Relaxed structures: R-3m YOF(0001) on P-3m1 CaCd2As2(0001)

4 cells of YOF(0001) on 3 of CaCd2As2(0001), with [11-20] along [1-100]; the film is strained by +0.6% and +0.6% in the plane and −0.5% along its normal. The learned potential PET-MAD placed the film on the substrate, for up to three pairs of terminations. DFT then relaxed up to 6 Å on each side of the interface, with the rest of the substrate held and the rest of the film rigid, and the same atoms of each slab alone.

The interface (24 As, 12 Ca, 24 Cd, 24 F, 24 O and 24 Y atoms), relaxed in r2SCAN+rVV10:
132
Lattice="0 7.617 0 -6.5965 -3.8085 0 0 0 60.48" pbc="T T F"
Cd -4.399 -2.537 7.214
Cd -2.201 1.271 7.214
Cd -0.002 5.08 7.214
As -2.203 -1.268 7.783
As -4.402 2.54 7.783
As -0.004 2.54 7.783
Ca -6.595 -3.804 9.587
Ca -4.396 0.005 9.587
Ca -2.197 3.813 9.587
As -4.398 -2.539 11.269
As -2.2 1.27 11.269
As -0.001 5.078 11.269
Cd -2.199 -1.269 12.18
Cd -4.398 2.539 12.18
Cd 0 2.539 12.18
Cd -4.398 -2.539 14.087
Cd -2.199 1.27 14.087
Cd 0 5.078 14.087
As -2.199 -1.269 15.024
As -4.398 2.539 15.024
As 0 2.539 15.024
Ca -4.398 0 16.711
Ca 0 0 16.711
Ca -2.199 3.809 16.711
As -4.398 -2.539 18.398
As -2.199 1.27 18.398
As 0 5.078 18.398
Cd -2.199 -1.269 19.335
Cd -4.398 2.539 19.335
Cd 0 2.539 19.335
Cd -4.398 -2.539 21.242
Cd -2.199 1.27 21.242
Cd 0 5.078 21.242
As -2.199 -1.269 22.179
As -4.398 2.539 22.179
As 0 2.539 22.179
Ca -4.398 0 23.866
Ca 0 0 23.866
Ca -2.199 3.809 23.866
As -4.398 -2.539 25.553
As -2.199 1.27 25.553
As 0 5.078 25.553
Cd -2.199 -1.269 26.49
Cd -4.398 2.539 26.49
Cd 0 2.539 26.49
Cd -4.398 -2.539 28.397
Cd -2.199 1.27 28.397
Cd 0 5.078 28.397
As -6.593 -1.27 29.322
As -2.2 -1.266 29.323
As -4.401 2.537 29.322
Ca -6.596 -3.806 31.007
Ca -4.4 0.003 31.003
Ca -2.2 3.808 30.993
As -2.183 1.322 32.786
As -4.367 5.039 32.785
As -0.051 5.071 32.78
Cd -6.534 -1.273 33.421
Cd -2.226 -1.212 33.408
Cd -4.437 2.49 33.423
F -5.605 -1.778 35.862
F -2.24 -0.044 35.881
F -5.421 1.993 35.866
F -2.222 3.862 35.927
Y -4.423 0.055 36.929
Y -1.136 1.965 36.917
Y -4.409 3.867 36.917
Y -1.127 5.756 36.921
O -3.344 -1.853 37.482
O -0.021 0.055 37.461
O -3.313 1.946 37.484
O -0.018 3.882 37.485
O -4.422 0.055 39.172
O -1.119 1.962 39.162
O -4.421 3.857 39.164
O -1.132 5.772 39.162
Y -3.328 -1.851 39.722
Y -0.024 0.056 39.71
Y -3.319 1.958 39.722
Y -0.024 3.868 39.721
F -5.522 -1.851 40.755
F -2.221 0.057 40.756
F -5.526 1.96 40.755
F -2.223 3.864 40.756
F -3.324 -1.849 42.123
F -0.025 0.056 42.123
F -3.324 1.96 42.123
F -0.025 3.864 42.123
Y -5.522 -1.849 43.159
Y -2.224 0.056 43.159
Y -5.522 1.96 43.159
Y -2.224 3.864 43.159
O -4.423 0.055 43.706
O -1.125 1.96 43.706
O -4.423 3.864 43.706
O -1.125 5.768 43.706
O -5.522 -1.849 45.422
O -2.224 0.056 45.422
O -5.522 1.96 45.422
O -2.224 3.864 45.422
Y -4.423 0.056 45.971
Y -1.124 1.96 45.971
Y -4.423 3.864 45.971
Y -1.124 5.768 45.971
F -3.324 -1.849 47.006
F -0.026 0.056 47.006
F -3.324 1.96 47.006
F -0.026 3.864 47.006
F -4.423 0.056 48.367
F -1.125 1.96 48.367
F -4.423 3.864 48.367
F -1.125 5.769 48.367
Y -3.325 -1.848 49.416
Y -0.027 0.056 49.416
Y -3.325 1.96 49.416
Y -0.027 3.865 49.416
O -5.522 -1.849 49.97
O -2.224 0.055 49.97
O -5.522 1.96 49.97
O -2.224 3.864 49.97
O -3.322 -1.849 51.653
O -0.024 0.056 51.653
O -3.322 1.96 51.653
O -0.024 3.864 51.653
Y -5.521 -1.849 52.217
Y -2.223 0.055 52.217
Y -5.521 1.959 52.217
Y -2.223 3.863 52.217
F -4.421 0.059 53.265
F -1.123 1.964 53.265
F -4.421 3.868 53.265
F -1.123 5.772 53.265

The strained slab of R-3m YOF(0001) alone (24 F, 24 O and 24 Y atoms), relaxed in r2SCAN+rVV10:
72
Lattice="0 7.617 0 -6.5965 -3.8085 0 0 0 30.72" pbc="T T F"
F -5.524 -1.844 6.673
F -2.225 0.061 6.673
F -5.524 1.965 6.673
F -2.225 3.869 6.673
Y -4.425 0.061 7.724
Y -1.126 1.965 7.724
Y -4.425 3.869 7.724
Y -1.126 5.773 7.724
O -3.325 -1.844 8.281
O -0.027 0.061 8.281
O -3.325 1.965 8.281
O -0.027 3.869 8.281
O -4.425 0.061 9.965
O -1.127 1.965 9.965
O -4.425 3.869 9.965
O -1.127 5.774 9.965
Y -3.325 -1.843 10.521
Y -0.027 0.061 10.521
Y -3.325 1.965 10.521
Y -0.027 3.869 10.521
F -5.524 -1.843 11.559
F -2.226 0.061 11.559
F -5.524 1.966 11.559
F -2.226 3.87 11.559
F -3.326 -1.844 12.93
F -0.028 0.06 12.93
F -3.326 1.965 12.93
F -0.028 3.869 12.93
Y -5.524 -1.844 13.966
Y -2.226 0.06 13.966
Y -5.524 1.964 13.966
Y -2.226 3.869 13.966
O -4.425 0.06 14.513
O -1.127 1.964 14.513
O -4.425 3.868 14.513
O -1.127 5.773 14.513
O -5.525 -1.844 16.229
O -2.226 0.06 16.229
O -5.525 1.965 16.229
O -2.226 3.869 16.229
Y -4.425 0.06 16.777
Y -1.127 1.965 16.777
Y -4.425 3.869 16.777
Y -1.127 5.773 16.777
F -3.326 -1.844 17.813
F -0.028 0.06 17.813
F -3.326 1.964 17.813
F -0.028 3.869 17.813
F -4.425 0.06 19.174
F -1.127 1.965 19.174
F -4.425 3.869 19.174
F -1.127 5.773 19.174
Y -3.327 -1.844 20.223
Y -0.029 0.061 20.223
Y -3.327 1.965 20.223
Y -0.029 3.869 20.223
O -5.524 -1.844 20.777
O -2.226 0.06 20.777
O -5.524 1.964 20.777
O -2.226 3.869 20.777
O -3.325 -1.844 22.46
O -0.026 0.06 22.46
O -3.325 1.964 22.46
O -0.026 3.869 22.46
Y -5.523 -1.845 23.024
Y -2.225 0.06 23.024
Y -5.523 1.964 23.024
Y -2.225 3.868 23.024
F -4.423 0.064 24.072
F -1.125 1.968 24.072
F -4.423 3.872 24.072
F -1.125 5.777 24.072
